Relaxed structures: CaYPd8B2

One point defect at a time was put into CaYPd8B2: B vacancy; B-on-Pd antisite (13-fold site); Y-on-Pd antisite (13-fold site). The perfect cell has 36 atoms. Its lattice was held, and the atoms relaxed.

CaYPd8B2 (P-31m), relaxed in r2SCAN:
{"group": "P-31m", "cell": {"a": 5.404, "c": 7.537}, "sites": [["B", "2c", "1/3", "2/3", 0], ["Ca", "1a", 0, 0, 0], ["Pd", "2d", "1/3", "2/3", 0.5], ["Pd", "6k", 0, 0.4997, 0.8041], ["Y", "1b", 0, 0, 0.5]]}

CaYPd8B2 (P-31m), relaxed in PBEsol:
{"group": "P-31m", "cell": {"a": 5.369, "c": 7.472}, "sites": [["B", "2c", "1/3", "2/3", 0], ["Ca", "1a", 0, 0, 0], ["Pd", "2d", "1/3", "2/3", 0.5], ["Pd", "6k", 0, 0.4996, 0.8032], ["Y", "1b", 0, 0, 0.5]]}

A neutral B vacancy in CaYPd8B2 (P-31m), 36-atom cell, relaxed in r2SCAN:
{"group": "R32", "cell": {"a": 9.36, "c": 22.611}, "sites": [["B", "6c", 0, 0, 0.1651], ["B", "9e", 0, 0.3197, 0.5], ["Ca", "9e", 0, 0.6706, 0.5], ["Pd", "3a", 0, 0, 0], ["Pd", "6c", 0, 0, 0.332], ["Pd", "9d", 0, 0.3435, 0], ["Pd", "18f", 0.0009, 0.1682, 0.1009], ["Pd", "18f", 0.0012, 0.168, 0.2303], ["Pd", "18f", 0.0012, 0.1644, 0.5665], ["Y", "9d", 0, 0.6734, 0]]}

A neutral B vacancy in CaYPd8B2 (P-31m), 36-atom cell, relaxed in PBEsol:
{"group": "R32", "cell": {"a": 9.299, "c": 22.415}, "sites": [["B", "6c", 0, 0, 0.1653], ["B", "9e", 0, 0.3214, 0.5], ["Ca", "9e", 0, 0.6701, 0.5], ["Pd", "3a", 0, 0, 0], ["Pd", "6c", 0, 0, 0.3324], ["Pd", "9d", 0, 0.3432, 0], ["Pd", "18f", 0.0007, 0.1681, 0.1006], ["Pd", "18f", 0.0009, 0.164, 0.5664], ["Pd", "18f", 0.0012, 0.1679, 0.2308], ["Y", "9d", 0, 0.6725, 0]]}

A neutral B-on-Pd antisite (13-fold site) in CaYPd8B2 (P-31m), 36-atom cell, relaxed in r2SCAN:
36
Lattice="5.404 0 7.5372 -2.702 4.68 7.5372 -2.702 -4.68 7.5372" pbc="T T T"
Y -0.159 0 3.776
Pd -1.334 -2.375 6.031
Pd -1.334 2.375 6.031
Pd 2.641 0 6.097
B -2.652 -1.603 7.467
Ca -0.006 0 7.521
Ca 5.325 0 7.469
B -2.652 1.603 7.467
Pd -1.343 -2.483 8.937
Pd -2.633 0 8.934
Pd -1.343 2.483 8.937
Pd 1.353 -2.539 9.009
Pd 2.573 0 9.007
Pd 1.353 2.539 9.009
Pd -0.094 -3.288 11.233
Pd -0.094 3.288 11.233
Pd 2.722 -1.61 11.274
Pd -2.626 -1.519 11.251
Y 0.108 0 11.288
Pd -2.626 1.519 11.251
Pd 2.722 1.61 11.274
Pd 1.336 -2.35 13.542
Pd -2.706 0 13.533
Pd 1.336 2.35 13.542
Pd -1.37 -2.308 13.592
Pd 2.733 0 13.552
Pd -1.37 2.308 13.592
Ca 0.071 0 14.993
B -0.07 -3.076 15.066
B -0.07 3.076 15.066
B -2.706 -0.87 15.488
B -2.706 0.87 15.488
Pd 1.357 -2.347 16.508
Pd 1.357 2.347 16.508
B -2.564 0 17.03
Y 0.07 0 18.782

A neutral B-on-Pd antisite (13-fold site) in CaYPd8B2 (P-31m), 36-atom cell, relaxed in PBEsol:
36
Lattice="5.3689 0 7.4717 -2.6844 4.6496 7.4717 -2.6844 -4.6496 7.4717" pbc="T T T"
Y -0.134 0 3.738
Pd -1.327 -2.371 6
Pd 2.613 0 6.045
Pd -1.327 2.371 6
B -2.639 -1.589 7.426
Ca 5.283 0 7.405
B -2.639 1.589 7.426
B 2.621 -1.589 7.478
Ca -0.005 0 7.469
B 2.621 1.589 7.478
Pd -1.332 -2.509 8.872
Pd 1.343 -2.54 8.937
Pd -2.588 0 8.891
Pd -1.332 2.509 8.872
Pd 1.343 2.54 8.937
Pd 2.555 0 8.95
Pd -0.075 -3.264 11.146
Pd -0.075 3.264 11.146
Pd -2.613 -1.577 11.151
Pd 2.695 -1.604 11.188
Y 0.073 0 11.202
Pd -2.613 1.577 11.151
Pd 2.695 1.604 11.188
Pd -2.685 0 13.318
Pd 1.327 -2.334 13.431
Pd 2.724 0 13.442
Pd 1.327 2.334 13.431
Pd -1.365 -2.282 13.498
Pd -1.365 2.282 13.498
Ca 0.084 0 14.875
B -2.675 -0.895 15.243
B -2.675 0.895 15.243
Pd 1.347 -2.329 16.38
Pd 1.347 2.329 16.38
B -2.597 0 16.804
Y 0.064 0 18.628

A neutral Y-on-Pd antisite (13-fold site) in CaYPd8B2 (P-31m), 36-atom cell, relaxed in r2SCAN:
36
Lattice="5.404 0 7.5372 -2.702 4.68 7.5372 -2.702 -4.68 7.5372" pbc="T T T"
Y -0.422 0 3.863
Pd 2.706 0 5.941
Pd -1.36 -2.331 6.013
Pd -1.36 2.331 6.013
B -0.027 -3.067 7.461
B 2.739 -1.498 7.513
Ca 0.006 0 7.501
Ca 5.337 0 7.496
B 2.739 1.498 7.513
B -0.027 3.067 7.461
Pd -1.359 -2.322 8.946
Pd 1.35 -2.32 8.933
Pd -1.359 2.322 8.946
Pd 1.35 2.32 8.933
Pd -2.732 0 9.032
Pd 2.727 0 9.041
Y -0.013 0 11.245
Pd -2.619 -1.624 11.299
Pd 2.616 -1.647 11.279
Pd -2.619 1.624 11.299
Pd 2.616 1.647 11.279
Pd 0 -2.798 11.35
Pd 0 2.798 11.35
Pd 2.708 0 13.547
Pd -1.343 -2.359 13.63
Pd 1.365 -2.354 13.621
Pd -1.343 2.359 13.63
Pd 1.365 2.354 13.621
Pd -2.704 0 13.655
Ca 0.069 0 15.014
B 2.68 -1.526 15.055
B 2.68 1.526 15.055
Pd 1.35 -2.344 16.541
Pd 1.35 2.344 16.541
Y -2.692 0 17.149
Y 0.436 0 18.938

A neutral Y-on-Pd antisite (13-fold site) in CaYPd8B2 (P-31m), 36-atom cell, relaxed in PBEsol:
36
Lattice="5.3689 0 7.4717 -2.6844 4.6496 7.4717 -2.6844 -4.6496 7.4717" pbc="T T T"
Y -0.374 0 3.839
Pd 2.689 0 5.866
Pd -1.352 -2.314 5.958
Pd -1.352 2.314 5.958
B -0.026 -3.048 7.401
B 2.722 -1.475 7.444
Ca 0.004 0 7.446
Ca 5.308 0 7.435
B 2.722 1.475 7.444
B -0.026 3.048 7.401
Pd -1.35 -2.302 8.878
Pd 1.342 -2.299 8.859
Pd -1.35 2.302 8.878
Pd 1.342 2.299 8.859
Pd -2.724 0 8.967
Pd 2.717 0 8.98
Pd 0.001 -2.777 11.244
Pd -2.613 -1.607 11.202
Pd 2.611 -1.637 11.182
Y -0.009 0 11.155
Pd -2.613 1.607 11.202
Pd 2.611 1.637 11.182
Pd 0.001 2.777 11.244
Pd 2.686 0 13.416
Pd -1.336 -2.345 13.505
Pd 1.356 -2.339 13.495
Pd -2.687 0 13.525
Pd -1.336 2.345 13.505
Pd 1.356 2.339 13.495
B 2.662 -1.51 14.923
Ca 0.064 0 14.885
B 2.662 1.51 14.923
Pd 1.341 -2.329 16.4
Pd 1.341 2.329 16.4
Y -2.673 0 16.987
Y 0.387 0 18.783
